Relaxed structures from a DFT study of these cases:
- a 2-atom Sn cluster on Ta(110)
- a single Sn adatom on Ta(110)
- a 3-atom Sn cluster on Ta(110)
- a 4-atom Sn cluster on Ta(110)
- a 5-atom Sn cluster on Ta(110)
- a 6-atom Sn cluster on Ta(110)

They can include metastable forms and reference structures, such as a clean host or a free molecule. Learned potentials proposed many of the starting structures, and made any amorphous part.

A slab (Sn5Ta96), relaxed in r2SCAN+rVV10 with the first 48 atoms held:
101
Lattice="11.4114 -8.0691 0 7.6076 10.7588 0 0 0 25.5" pbc="T T F"
Ta 7.608 -5.379 2
Ta 10.46 -5.379 2
Ta 3.804 -2.69 2
Ta 6.657 -2.69 2
Ta 9.51 -2.69 2
Ta 12.362 -2.69 2
Ta 0 0 2
Ta 2.853 0 2
Ta 5.706 0 2
Ta 8.559 0 2
Ta 11.411 0 2
Ta 14.264 0 2
Ta 1.902 2.69 2
Ta 4.755 2.69 2
Ta 7.608 2.69 2
Ta 10.46 2.69 2
Ta 13.313 2.69 2
Ta 16.166 2.69 2
Ta 3.804 5.379 2
Ta 6.657 5.379 2
Ta 9.51 5.379 2
Ta 12.362 5.379 2
Ta 5.706 8.069 2
Ta 8.559 8.069 2
Ta 9.51 -6.724 4.329
Ta 5.706 -4.035 4.329
Ta 8.559 -4.035 4.329
Ta 11.411 -4.035 4.329
Ta 1.902 -1.345 4.329
Ta 4.755 -1.345 4.329
Ta 7.608 -1.345 4.329
Ta 10.46 -1.345 4.329
Ta 13.313 -1.345 4.329
Ta 0.951 1.345 4.329
Ta 3.804 1.345 4.329
Ta 6.657 1.345 4.329
Ta 9.51 1.345 4.329
Ta 12.362 1.345 4.329
Ta 15.215 1.345 4.329
Ta 2.853 4.035 4.329
Ta 5.706 4.035 4.329
Ta 8.559 4.035 4.329
Ta 11.411 4.035 4.329
Ta 14.264 4.035 4.329
Ta 4.755 6.724 4.329
Ta 7.608 6.724 4.329
Ta 10.46 6.724 4.329
Ta 6.657 9.414 4.329
Ta 15.207 -2.693 6.645
Ta 11.425 -0.003 6.637
Ta 14.266 -0.007 6.627
Ta 17.11 0.005 6.628
Ta 7.604 2.703 6.626
Ta 10.476 2.71 6.592
Ta 13.324 2.68 6.622
Ta 16.174 2.692 6.637
Ta 6.65 5.383 6.625
Ta 9.502 5.387 6.625
Ta 12.351 5.36 6.599
Ta 15.227 5.367 6.639
Ta 8.549 8.066 6.618
Ta 11.412 -8.051 6.664
Ta 10.47 -5.375 6.677
Ta 13.308 -5.383 6.676
Ta 6.654 -2.694 6.669
Ta 9.515 -2.692 6.678
Ta 12.357 -2.708 6.677
Ta 2.856 0.006 6.683
Ta 5.71 -0.004 6.685
Ta 8.566 0.009 6.654
Ta 4.744 2.695 6.659
Ta 11.412 8.063 6.652
Ta 9.59 1.474 8.842
Ta 9.525 -6.724 8.896
Ta 8.495 -4.074 8.932
Ta 14.247 -4.034 8.901
Ta 13.344 -1.356 8.877
Ta 7.62 -1.315 8.946
Ta 10.504 -1.262 8.922
Ta 16.164 -1.332 8.873
Ta 1.013 1.319 8.948
Ta 12.402 1.331 8.895
Ta 15.217 1.337 8.876
Ta 18.035 1.346 8.884
Ta 3.88 1.383 8.942
Ta 6.738 1.416 8.916
Ta 11.4 4.038 8.856
Ta 14.284 3.977 8.871
Ta 5.691 4.07 8.877
Ta 8.537 4.077 8.876
Ta 13.254 6.58 8.854
Ta 7.593 6.728 8.867
Ta 10.444 6.702 8.912
Ta 9.44 9.339 8.867
Ta 11.336 -4.011 8.977
Ta 4.729 -1.436 8.971
Sn 2.764 -0.121 11.193
Sn 6.488 -2.89 11.252
Sn 9.492 -2.677 11.283
Sn 5.78 0.073 11.307
Sn 8.875 0.247 11.307

A slab (Sn5Ta96), relaxed in r2SCAN+rVV10 with the first 48 atoms held:
101
Lattice="11.4114 -8.0691 0 7.6076 10.7588 0 0 0 25.5" pbc="T T F"
Ta 7.608 -5.379 2
Ta 10.46 -5.379 2
Ta 3.804 -2.69 2
Ta 6.657 -2.69 2
Ta 9.51 -2.69 2
Ta 12.362 -2.69 2
Ta 0 0 2
Ta 2.853 0 2
Ta 5.706 0 2
Ta 8.559 0 2
Ta 11.411 0 2
Ta 14.264 0 2
Ta 1.902 2.69 2
Ta 4.755 2.69 2
Ta 7.608 2.69 2
Ta 10.46 2.69 2
Ta 13.313 2.69 2
Ta 16.166 2.69 2
Ta 3.804 5.379 2
Ta 6.657 5.379 2
Ta 9.51 5.379 2
Ta 12.362 5.379 2
Ta 5.706 8.069 2
Ta 8.559 8.069 2
Ta 9.51 -6.724 4.329
Ta 5.706 -4.035 4.329
Ta 8.559 -4.035 4.329
Ta 11.411 -4.035 4.329
Ta 1.902 -1.345 4.329
Ta 4.755 -1.345 4.329
Ta 7.608 -1.345 4.329
Ta 10.46 -1.345 4.329
Ta 13.313 -1.345 4.329
Ta 0.951 1.345 4.329
Ta 3.804 1.345 4.329
Ta 6.657 1.345 4.329
Ta 9.51 1.345 4.329
Ta 12.362 1.345 4.329
Ta 15.215 1.345 4.329
Ta 2.853 4.035 4.329
Ta 5.706 4.035 4.329
Ta 8.559 4.035 4.329
Ta 11.411 4.035 4.329
Ta 14.264 4.035 4.329
Ta 4.755 6.724 4.329
Ta 7.608 6.724 4.329
Ta 10.46 6.724 4.329
Ta 6.657 9.414 4.329
Ta 7.629 -5.389 6.631
Ta 10.47 -5.386 6.635
Ta 3.788 -2.673 6.631
Ta 6.68 -2.658 6.607
Ta 9.53 -2.702 6.636
Ta 12.368 -2.691 6.635
Ta 2.844 0.007 6.635
Ta 5.688 0.014 6.636
Ta 8.547 -0.017 6.605
Ta 11.42 -0.013 6.635
Ta 1.903 2.69 6.636
Ta 4.752 2.694 6.635
Ta 7.593 2.694 6.635
Ta 12.358 5.373 6.619
Ta 14.273 0.004 6.66
Ta 10.453 2.679 6.658
Ta 13.321 2.679 6.676
Ta 16.168 2.673 6.665
Ta 3.811 5.388 6.651
Ta 6.658 5.388 6.66
Ta 9.498 5.383 6.676
Ta 5.703 8.065 6.657
Ta 8.543 8.065 6.665
Ta 7.603 10.751 6.653
Ta 5.75 -3.971 8.773
Ta 9.421 1.219 8.847
Ta 9.552 -6.739 8.885
Ta 11.441 -4.059 8.882
Ta 8.597 -4.048 8.882
Ta 10.504 -1.393 8.887
Ta 13.33 -1.361 8.875
Ta 1.875 -1.31 8.885
Ta 4.73 -1.315 8.883
Ta 7.621 -1.327 8.903
Ta 0.955 1.349 8.882
Ta 12.304 1.304 8.935
Ta 3.772 1.363 8.881
Ta 6.598 1.37 8.887
Ta 15.168 1.366 8.944
Ta 2.855 4.037 8.874
Ta 5.685 4.044 8.874
Ta 8.54 3.965 8.935
Ta 11.437 4.071 8.934
Ta 14.317 4.081 8.91
Ta 4.764 6.737 8.905
Ta 7.644 6.686 8.944
Ta 10.486 6.789 8.909
Ta 6.638 9.388 8.89
Sn 6.657 -2.695 11.223
Sn 10.304 2.468 11.236
Sn 13.314 2.702 11.313
Sn 9.521 5.384 11.312
Sn 12.521 5.603 11.277

A slab (Sn5Ta96), relaxed in r2SCAN+rVV10 with the first 48 atoms held:
101
Lattice="11.4114 -8.0691 0 7.6076 10.7588 0 0 0 25.5" pbc="T T F"
Ta 7.608 -5.379 2
Ta 10.46 -5.379 2
Ta 3.804 -2.69 2
Ta 6.657 -2.69 2
Ta 9.51 -2.69 2
Ta 12.362 -2.69 2
Ta 0 0 2
Ta 2.853 0 2
Ta 5.706 0 2
Ta 8.559 0 2
Ta 11.411 0 2
Ta 14.264 0 2
Ta 1.902 2.69 2
Ta 4.755 2.69 2
Ta 7.608 2.69 2
Ta 10.46 2.69 2
Ta 13.313 2.69 2
Ta 16.166 2.69 2
Ta 3.804 5.379 2
Ta 6.657 5.379 2
Ta 9.51 5.379 2
Ta 12.362 5.379 2
Ta 5.706 8.069 2
Ta 8.559 8.069 2
Ta 9.51 -6.724 4.329
Ta 5.706 -4.035 4.329
Ta 8.559 -4.035 4.329
Ta 11.411 -4.035 4.329
Ta 1.902 -1.345 4.329
Ta 4.755 -1.345 4.329
Ta 7.608 -1.345 4.329
Ta 10.46 -1.345 4.329
Ta 13.313 -1.345 4.329
Ta 0.951 1.345 4.329
Ta 3.804 1.345 4.329
Ta 6.657 1.345 4.329
Ta 9.51 1.345 4.329
Ta 12.362 1.345 4.329
Ta 15.215 1.345 4.329
Ta 2.853 4.035 4.329
Ta 5.706 4.035 4.329
Ta 8.559 4.035 4.329
Ta 11.411 4.035 4.329
Ta 14.264 4.035 4.329
Ta 4.755 6.724 4.329
Ta 7.608 6.724 4.329
Ta 10.46 6.724 4.329
Ta 6.657 9.414 4.329
Ta 7.625 -5.378 6.64
Ta 10.463 -5.387 6.63
Ta 3.8 -2.673 6.639
Ta 6.675 -2.664 6.579
Ta 9.526 -2.701 6.624
Ta 12.37 -2.689 6.63
Ta 2.845 -0.001 6.63
Ta 5.689 0.012 6.623
Ta 8.54 -0.025 6.579
Ta 11.416 -0.017 6.64
Ta 1.902 2.69 6.631
Ta 4.753 2.698 6.63
Ta 7.59 2.688 6.639
Ta 14.274 0.006 6.665
Ta 10.461 2.69 6.675
Ta 13.322 2.684 6.694
Ta 16.164 2.679 6.665
Ta 3.811 5.39 6.657
Ta 6.659 5.391 6.665
Ta 9.503 5.384 6.695
Ta 12.363 5.38 6.675
Ta 5.706 8.069 6.664
Ta 8.548 8.063 6.665
Ta 7.601 10.748 6.657
Ta 5.818 -3.871 8.834
Ta 9.393 1.185 8.833
Ta 9.541 -6.738 8.883
Ta 8.617 -4.052 8.897
Ta 11.411 -4.034 8.874
Ta 10.496 -1.394 8.897
Ta 13.337 -1.37 8.883
Ta 1.876 -1.321 8.884
Ta 4.72 -1.294 8.896
Ta 7.607 -1.344 8.852
Ta 3.804 1.345 8.874
Ta 12.305 1.282 8.943
Ta 0.962 1.357 8.875
Ta 6.598 1.361 8.896
Ta 15.175 1.374 8.948
Ta 2.845 4.021 8.875
Ta 8.52 3.954 8.942
Ta 5.675 4.051 8.884
Ta 14.305 4.11 8.943
Ta 4.766 6.74 8.906
Ta 7.648 6.696 8.949
Ta 10.525 6.788 8.942
Ta 6.646 9.398 8.906
Ta 11.409 4.036 9.005
Sn 10.225 2.333 11.196
Sn 12.621 5.72 11.197
Sn 13.356 2.66 11.272
Sn 9.466 5.411 11.263
Sn 11.378 4.058 13.294

A slab (Sn5Ta96), relaxed in RPBE with the first 48 atoms held:
101
Lattice="11.5673 -8.1793 0 7.7115 10.9058 0 0 0 25.8483" pbc="T T F"
Ta 7.712 -5.453 2.027
Ta 10.603 -5.452 2.027
Ta 3.856 -2.727 2.027
Ta 6.748 -2.727 2.027
Ta 9.64 -2.727 2.027
Ta 12.531 -2.727 2.027
Ta 0 0 2.027
Ta 2.892 0 2.027
Ta 5.784 0 2.027
Ta 8.676 0 2.027
Ta 11.567 0 2.027
Ta 14.459 0 2.027
Ta 1.928 2.727 2.027
Ta 4.82 2.727 2.027
Ta 7.712 2.727 2.027
Ta 10.603 2.727 2.027
Ta 13.495 2.727 2.027
Ta 16.387 2.727 2.027
Ta 3.856 5.452 2.027
Ta 6.748 5.452 2.027
Ta 9.64 5.452 2.027
Ta 12.531 5.452 2.027
Ta 5.784 8.179 2.027
Ta 8.676 8.179 2.027
Ta 9.64 -6.816 4.388
Ta 5.784 -4.09 4.388
Ta 8.676 -4.09 4.388
Ta 11.567 -4.09 4.388
Ta 1.928 -1.363 4.388
Ta 4.82 -1.363 4.388
Ta 7.712 -1.363 4.388
Ta 10.603 -1.363 4.388
Ta 13.495 -1.363 4.388
Ta 0.964 1.363 4.388
Ta 3.856 1.363 4.388
Ta 6.748 1.363 4.388
Ta 9.64 1.363 4.388
Ta 12.531 1.363 4.388
Ta 15.423 1.363 4.388
Ta 2.892 4.09 4.388
Ta 5.784 4.09 4.388
Ta 8.676 4.09 4.388
Ta 11.567 4.09 4.388
Ta 14.459 4.09 4.388
Ta 4.82 6.816 4.388
Ta 7.712 6.816 4.388
Ta 10.603 6.816 4.388
Ta 6.748 9.542 4.388
Ta 15.416 -2.731 6.737
Ta 8.683 0.008 6.748
Ta 11.581 -0.002 6.727
Ta 14.461 -0.006 6.72
Ta 17.345 0.004 6.72
Ta 7.708 2.738 6.718
Ta 10.616 2.745 6.689
Ta 13.503 2.718 6.713
Ta 16.393 2.729 6.729
Ta 12.521 5.438 6.696
Ta 15.431 5.442 6.73
Ta 6.742 5.456 6.717
Ta 9.634 5.46 6.714
Ta 8.667 8.177 6.712
Ta 11.569 8.176 6.741
Ta 11.566 -8.163 6.752
Ta 10.609 -5.448 6.764
Ta 6.745 -2.728 6.763
Ta 9.644 -2.728 6.77
Ta 12.526 -2.743 6.766
Ta 2.897 0.004 6.77
Ta 5.79 -0.005 6.779
Ta 1.923 2.721 6.765
Ta 4.811 2.729 6.75
Ta 9.648 -6.812 8.998
Ta 8.61 -4.122 9.044
Ta 14.447 -4.098 9.002
Ta 13.521 -1.375 8.986
Ta 16.385 -1.353 8.982
Ta 10.641 -1.283 9.037
Ta 1.024 1.332 9.048
Ta 6.826 1.425 9.028
Ta 12.564 1.351 9.002
Ta 15.425 1.358 8.984
Ta 18.289 1.364 8.993
Ta 9.71 1.476 8.965
Ta 14.47 4.042 8.981
Ta 5.774 4.117 8.985
Ta 8.66 4.126 8.984
Ta 11.557 4.093 8.968
Ta 13.437 6.696 8.977
Ta 7.698 6.822 8.977
Ta 10.588 6.799 9.011
Ta 9.582 9.486 8.985
Ta 11.49 -4.066 9.071
Ta 4.796 -1.437 9.084
Ta 7.728 -1.336 9.077
Ta 3.923 1.381 9.058
Sn 2.749 -0.09 11.404
Sn 6.584 -2.928 11.456
Sn 9.674 -2.756 11.461
Sn 5.846 0.106 11.49
Sn 9.024 0.235 11.511

A slab (Sn5Ta96), relaxed in PBEsol with the first 48 atoms held:
101
Lattice="11.3674 -8.038 0 7.5783 10.7173 0 0 0 25.4016" pbc="T T F"
Ta 7.579 -5.358 1.992
Ta 10.42 -5.358 1.992
Ta 3.789 -2.68 1.992
Ta 6.631 -2.68 1.992
Ta 9.473 -2.68 1.992
Ta 12.314 -2.68 1.992
Ta 0 0 1.992
Ta 2.842 0 1.992
Ta 5.684 0 1.992
Ta 8.526 0 1.992
Ta 11.367 0 1.992
Ta 14.209 0 1.992
Ta 1.895 2.68 1.992
Ta 4.737 2.68 1.992
Ta 7.579 2.68 1.992
Ta 10.42 2.68 1.992
Ta 13.262 2.68 1.992
Ta 16.104 2.68 1.992
Ta 3.789 5.358 1.992
Ta 6.631 5.358 1.992
Ta 9.473 5.358 1.992
Ta 12.314 5.358 1.992
Ta 5.684 8.038 1.992
Ta 8.526 8.038 1.992
Ta 9.473 -6.698 4.312
Ta 5.684 -4.019 4.312
Ta 8.526 -4.019 4.312
Ta 11.367 -4.019 4.312
Ta 1.895 -1.34 4.312
Ta 4.737 -1.34 4.312
Ta 7.579 -1.34 4.312
Ta 10.42 -1.34 4.312
Ta 13.262 -1.34 4.312
Ta 0.947 1.34 4.312
Ta 3.789 1.34 4.312
Ta 6.631 1.34 4.312
Ta 9.473 1.34 4.312
Ta 12.314 1.34 4.312
Ta 15.156 1.34 4.312
Ta 2.842 4.019 4.312
Ta 5.684 4.019 4.312
Ta 8.526 4.019 4.312
Ta 11.367 4.019 4.312
Ta 14.209 4.019 4.312
Ta 4.737 6.698 4.312
Ta 7.579 6.698 4.312
Ta 10.42 6.698 4.312
Ta 6.631 9.378 4.312
Ta 11.367 -8.019 6.634
Ta 10.429 -5.355 6.649
Ta 13.255 -5.363 6.649
Ta 3.791 -2.682 6.621
Ta 6.628 -2.682 6.643
Ta 12.31 -2.697 6.647
Ta 15.149 -2.684 6.618
Ta 8.532 0.008 6.628
Ta 11.38 -0.004 6.608
Ta 14.21 -0.006 6.601
Ta 17.045 0.005 6.601
Ta 4.728 2.682 6.631
Ta 7.575 2.689 6.597
Ta 10.433 2.696 6.569
Ta 13.271 2.671 6.595
Ta 16.111 2.683 6.61
Ta 12.305 5.343 6.576
Ta 15.168 5.349 6.609
Ta 6.625 5.361 6.598
Ta 9.467 5.366 6.596
Ta 8.518 8.037 6.593
Ta 9.478 -2.683 6.65
Ta 2.846 0.005 6.656
Ta 5.686 -0.005 6.659
Ta 13.287 -1.351 8.839
Ta 16.102 -1.33 8.832
Ta 12.349 1.328 8.849
Ta 15.157 1.334 8.834
Ta 17.97 1.342 8.843
Ta 9.548 1.455 8.81
Ta 5.674 4.047 8.838
Ta 11.356 4.022 8.815
Ta 14.223 3.973 8.829
Ta 8.508 4.054 8.831
Ta 13.205 6.573 8.824
Ta 7.565 6.701 8.826
Ta 9.41 9.311 8.833
Ta 9.484 -6.697 8.854
Ta 8.462 -4.055 8.89
Ta 11.299 -3.999 8.926
Ta 14.196 -4.021 8.856
Ta 4.711 -1.418 8.937
Ta 7.591 -1.312 8.91
Ta 10.46 -1.266 8.883
Ta 1.002 1.316 8.903
Ta 3.858 1.373 8.9
Ta 6.706 1.401 8.874
Ta 10.408 6.682 8.857
Sn 6.475 -2.85 11.216
Sn 9.486 -2.694 11.245
Sn 2.737 -0.101 11.168
Sn 5.736 0.108 11.282
Sn 8.821 0.221 11.265

A slab (Sn5Ta96), relaxed in RPBE with the first 48 atoms held:
101
Lattice="11.5673 -8.1793 0 7.7115 10.9058 0 0 0 25.8483" pbc="T T F"
Ta 7.712 -5.453 2.027
Ta 10.603 -5.452 2.027
Ta 3.856 -2.727 2.027
Ta 6.748 -2.727 2.027
Ta 9.64 -2.727 2.027
Ta 12.531 -2.727 2.027
Ta 0 0 2.027
Ta 2.892 0 2.027
Ta 5.784 0 2.027
Ta 8.676 0 2.027
Ta 11.567 0 2.027
Ta 14.459 0 2.027
Ta 1.928 2.727 2.027
Ta 4.82 2.727 2.027
Ta 7.712 2.727 2.027
Ta 10.603 2.727 2.027
Ta 13.495 2.727 2.027
Ta 16.387 2.727 2.027
Ta 3.856 5.452 2.027
Ta 6.748 5.452 2.027
Ta 9.64 5.452 2.027
Ta 12.531 5.452 2.027
Ta 5.784 8.179 2.027
Ta 8.676 8.179 2.027
Ta 9.64 -6.816 4.388
Ta 5.784 -4.09 4.388
Ta 8.676 -4.09 4.388
Ta 11.567 -4.09 4.388
Ta 1.928 -1.363 4.388
Ta 4.82 -1.363 4.388
Ta 7.712 -1.363 4.388
Ta 10.603 -1.363 4.388
Ta 13.495 -1.363 4.388
Ta 0.964 1.363 4.388
Ta 3.856 1.363 4.388
Ta 6.748 1.363 4.388
Ta 9.64 1.363 4.388
Ta 12.531 1.363 4.388
Ta 15.423 1.363 4.388
Ta 2.892 4.09 4.388
Ta 5.784 4.09 4.388
Ta 8.676 4.09 4.388
Ta 11.567 4.09 4.388
Ta 14.459 4.09 4.388
Ta 4.82 6.816 4.388
Ta 7.712 6.816 4.388
Ta 10.603 6.816 4.388
Ta 6.748 9.542 4.388
Ta 7.726 -5.451 6.73
Ta 10.604 -5.46 6.721
Ta 3.853 -2.712 6.73
Ta 6.764 -2.703 6.673
Ta 9.654 -2.737 6.716
Ta 12.538 -2.725 6.721
Ta 2.885 -0.002 6.721
Ta 5.769 0.01 6.715
Ta 8.659 -0.023 6.672
Ta 11.57 -0.014 6.73
Ta 1.928 2.726 6.723
Ta 4.819 2.734 6.721
Ta 7.697 2.724 6.73
Ta 3.863 5.463 6.747
Ta 7.705 10.896 6.747
Ta 14.466 0.008 6.754
Ta 10.604 2.727 6.767
Ta 13.499 2.724 6.788
Ta 16.382 2.717 6.754
Ta 6.753 5.463 6.754
Ta 9.636 5.455 6.789
Ta 12.531 5.452 6.767
Ta 5.784 8.179 6.753
Ta 8.668 8.171 6.754
Ta 9.662 -6.831 8.989
Ta 8.729 -4.108 9.002
Ta 11.568 -4.09 8.983
Ta 5.887 -3.942 8.956
Ta 7.711 -1.363 8.957
Ta 10.638 -1.407 9.002
Ta 13.517 -1.38 8.989
Ta 1.905 -1.347 8.99
Ta 4.786 -1.319 9.001
Ta 9.534 1.217 8.956
Ta 0.973 1.374 8.984
Ta 3.855 1.364 8.983
Ta 6.695 1.38 9.001
Ta 15.377 1.396 9.048
Ta 2.884 4.077 8.984
Ta 5.761 4.106 8.99
Ta 4.832 6.833 9.01
Ta 7.757 6.784 9.049
Ta 6.736 9.525 9.01
Ta 12.471 1.313 9.064
Ta 8.65 4.011 9.063
Ta 11.565 4.091 9.138
Ta 14.486 4.163 9.064
Ta 10.669 6.866 9.063
Sn 10.345 2.347 11.399
Sn 9.586 5.491 11.449
Sn 12.802 5.822 11.398
Sn 13.541 2.694 11.461
Sn 11.53 4.116 13.53

A slab (Sn5Ta96), relaxed in PBEsol with the first 48 atoms held:
101
Lattice="11.3674 -8.038 0 7.5783 10.7173 0 0 0 25.4016" pbc="T T F"
Ta 7.579 -5.358 1.992
Ta 10.42 -5.358 1.992
Ta 3.789 -2.68 1.992
Ta 6.631 -2.68 1.992
Ta 9.473 -2.68 1.992
Ta 12.314 -2.68 1.992
Ta 0 0 1.992
Ta 2.842 0 1.992
Ta 5.684 0 1.992
Ta 8.526 0 1.992
Ta 11.367 0 1.992
Ta 14.209 0 1.992
Ta 1.895 2.68 1.992
Ta 4.737 2.68 1.992
Ta 7.579 2.68 1.992
Ta 10.42 2.68 1.992
Ta 13.262 2.68 1.992
Ta 16.104 2.68 1.992
Ta 3.789 5.358 1.992
Ta 6.631 5.358 1.992
Ta 9.473 5.358 1.992
Ta 12.314 5.358 1.992
Ta 5.684 8.038 1.992
Ta 8.526 8.038 1.992
Ta 9.473 -6.698 4.312
Ta 5.684 -4.019 4.312
Ta 8.526 -4.019 4.312
Ta 11.367 -4.019 4.312
Ta 1.895 -1.34 4.312
Ta 4.737 -1.34 4.312
Ta 7.579 -1.34 4.312
Ta 10.42 -1.34 4.312
Ta 13.262 -1.34 4.312
Ta 0.947 1.34 4.312
Ta 3.789 1.34 4.312
Ta 6.631 1.34 4.312
Ta 9.473 1.34 4.312
Ta 12.314 1.34 4.312
Ta 15.156 1.34 4.312
Ta 2.842 4.019 4.312
Ta 5.684 4.019 4.312
Ta 8.526 4.019 4.312
Ta 11.367 4.019 4.312
Ta 14.209 4.019 4.312
Ta 4.737 6.698 4.312
Ta 7.579 6.698 4.312
Ta 10.42 6.698 4.312
Ta 6.631 9.378 4.312
Ta 7.596 -5.357 6.613
Ta 10.422 -5.366 6.603
Ta 3.785 -2.662 6.612
Ta 6.649 -2.653 6.553
Ta 9.489 -2.691 6.597
Ta 12.322 -2.679 6.603
Ta 2.833 -0.001 6.603
Ta 5.668 0.012 6.596
Ta 8.507 -0.025 6.553
Ta 11.372 -0.017 6.613
Ta 14.219 0.006 6.638
Ta 1.895 2.679 6.604
Ta 4.734 2.688 6.603
Ta 7.561 2.678 6.612
Ta 10.42 2.679 6.648
Ta 16.102 2.668 6.638
Ta 3.797 5.369 6.63
Ta 6.633 5.371 6.638
Ta 12.315 5.359 6.648
Ta 5.684 8.038 6.637
Ta 8.515 8.032 6.638
Ta 7.571 10.707 6.63
Ta 13.27 2.674 6.667
Ta 9.466 5.364 6.668
Ta 9.504 -6.712 8.846
Ta 11.367 -4.018 8.837
Ta 5.796 -3.856 8.797
Ta 13.285 -1.365 8.846
Ta 1.869 -1.316 8.847
Ta 7.578 -1.339 8.815
Ta 9.357 1.18 8.797
Ta 3.789 1.34 8.837
Ta 0.958 1.352 8.838
Ta 2.834 4.005 8.838
Ta 5.653 4.036 8.847
Ta 8.584 -4.036 8.86
Ta 10.456 -1.389 8.86
Ta 4.702 -1.289 8.859
Ta 12.257 1.277 8.906
Ta 6.572 1.356 8.859
Ta 15.116 1.368 8.911
Ta 8.487 3.938 8.905
Ta 14.249 4.094 8.906
Ta 4.748 6.714 8.87
Ta 7.618 6.67 8.912
Ta 10.484 6.762 8.905
Ta 6.62 9.362 8.87
Ta 11.365 4.021 8.968
Sn 10.186 2.324 11.15
Sn 13.305 2.65 11.226
Sn 9.43 5.39 11.217
Sn 12.572 5.698 11.151
Sn 11.334 4.043 13.241

A slab (Sn6Ta96), relaxed in r2SCAN+rVV10 with the first 48 atoms held:
102
Lattice="11.4114 -8.0691 0 7.6076 10.7588 0 0 0 25.5" pbc="T T F"
Ta 7.608 -5.379 2
Ta 10.46 -5.379 2
Ta 3.804 -2.69 2
Ta 6.657 -2.69 2
Ta 9.51 -2.69 2
Ta 12.362 -2.69 2
Ta 0 0 2
Ta 2.853 0 2
Ta 5.706 0 2
Ta 8.559 0 2
Ta 11.411 0 2
Ta 14.264 0 2
Ta 1.902 2.69 2
Ta 4.755 2.69 2
Ta 7.608 2.69 2
Ta 10.46 2.69 2
Ta 13.313 2.69 2
Ta 16.166 2.69 2
Ta 3.804 5.379 2
Ta 6.657 5.379 2
Ta 9.51 5.379 2
Ta 12.362 5.379 2
Ta 5.706 8.069 2
Ta 8.559 8.069 2
Ta 9.51 -6.724 4.329
Ta 5.706 -4.035 4.329
Ta 8.559 -4.035 4.329
Ta 11.411 -4.035 4.329
Ta 1.902 -1.345 4.329
Ta 4.755 -1.345 4.329
Ta 7.608 -1.345 4.329
Ta 10.46 -1.345 4.329
Ta 13.313 -1.345 4.329
Ta 0.951 1.345 4.329
Ta 3.804 1.345 4.329
Ta 6.657 1.345 4.329
Ta 9.51 1.345 4.329
Ta 12.362 1.345 4.329
Ta 15.215 1.345 4.329
Ta 2.853 4.035 4.329
Ta 5.706 4.035 4.329
Ta 8.559 4.035 4.329
Ta 11.411 4.035 4.329
Ta 14.264 4.035 4.329
Ta 4.755 6.724 4.329
Ta 7.608 6.724 4.329
Ta 10.46 6.724 4.329
Ta 6.657 9.414 4.329
Ta 7.609 -5.375 6.648
Ta 10.472 -5.37 6.608
Ta 6.666 -2.668 6.599
Ta 9.517 -2.693 6.614
Ta 12.366 -2.693 6.624
Ta 0.005 -0.003 6.647
Ta 2.847 -0.004 6.627
Ta 5.692 0.009 6.615
Ta 8.54 -0.02 6.591
Ta 11.415 -0.013 6.623
Ta 1.908 2.688 6.622
Ta 4.758 2.693 6.618
Ta 7.597 2.694 6.638
Ta 3.803 5.371 6.627
Ta 11.397 8.076 6.641
Ta 14.263 -0.003 6.666
Ta 17.114 0.001 6.678
Ta 10.456 2.681 6.657
Ta 13.321 2.69 6.693
Ta 16.158 2.686 6.679
Ta 6.678 5.4 6.687
Ta 9.51 5.382 6.683
Ta 12.369 5.385 6.666
Ta 8.544 8.051 6.691
Ta 9.411 1.209 8.84
Ta 9.572 -6.633 8.865
Ta 8.59 -4.002 8.887
Ta 11.425 -4.037 8.868
Ta 5.787 -3.898 8.856
Ta 1.91 -1.352 8.889
Ta 10.49 -1.392 8.868
Ta 13.305 -1.37 8.903
Ta 4.731 -1.295 8.868
Ta 7.603 -1.336 8.864
Ta 12.26 1.282 8.925
Ta 0.985 1.352 8.887
Ta 3.802 1.351 8.864
Ta 6.61 1.356 8.888
Ta 18.089 1.419 8.904
Ta 2.853 4.016 8.87
Ta 5.703 4.024 8.873
Ta 8.542 3.957 8.925
Ta 11.414 4.007 8.942
Ta 4.706 6.651 8.872
Ta 10.54 6.745 8.932
Ta 15.135 1.312 8.983
Ta 14.309 4.121 8.979
Ta 7.629 6.725 9.064
Sn 16.974 -0.033 11.147
Sn 10.192 2.45 11.28
Sn 13.288 2.591 11.292
Sn 16.406 2.869 11.297
Sn 9.539 5.363 11.284
Sn 12.544 5.558 11.253
